Relaxed crystal structures

CoSn2 (I4/mcm), relaxed in PBE:
{"group": "I4/mcm", "cell": {"a": 6.371, "c": 5.498}, "sites": [["Co", "4a", 0, 0, 0.25], ["Sn", "8h", 0.1661, 0.6661, 0]]}

Zr2Co (I4/mcm), relaxed in PBE:
{"group": "I4/mcm", "cell": {"a": 6.33, "c": 5.521}, "sites": [["Co", "4a", 0, 0, 0.25], ["Zr", "8h", 0.1723, 0.6723, 0]]}

Zr2Rh (I4/mcm), relaxed in PBE:
{"group": "I4/mcm", "cell": {"a": 6.523, "c": 5.629}, "sites": [["Rh", "4a", 0, 0, 0.25], ["Zr", "8h", 0.1648, 0.6648, 0]]}

Ti2Co (I4/mcm), relaxed in PBE:
{"group": "I4/mcm", "cell": {"a": 5.88, "c": 5.181}, "sites": [["Co", "4a", 0, 0, 0.25], ["Ti", "8h", 0.1732, 0.6732, 0]]}

Sc2Cu (I4/mcm), relaxed in PBE:
{"group": "I4/mcm", "cell": {"a": 6.54, "c": 5.698}, "sites": [["Cu", "4a", 0, 0, 0.25], ["Sc", "8h", 0.1707, 0.6707, 0]]}

Sc2Ni (I4/mcm), relaxed in PBE:
{"group": "I4/mcm", "cell": {"a": 6.39, "c": 5.645}, "sites": [["Ni", "4a", 0, 0, 0.25], ["Sc", "8h", 0.1777, 0.6777, 0]]}

Sc2Fe (I4/mcm), relaxed in PBE:
{"group": "I4/mcm", "cell": {"a": 6.406, "c": 5.521}, "sites": [["Fe", "4a", 0, 0, 0.25], ["Sc", "8h", 0.1747, 0.6747, 0]]}

Sc2Pd (I4/mcm), relaxed in PBE:
{"group": "I4/mcm", "cell": {"a": 6.655, "c": 5.675}, "sites": [["Pd", "4a", 0, 0, 0.25], ["Sc", "8h", 0.1679, 0.6679, 0]]}
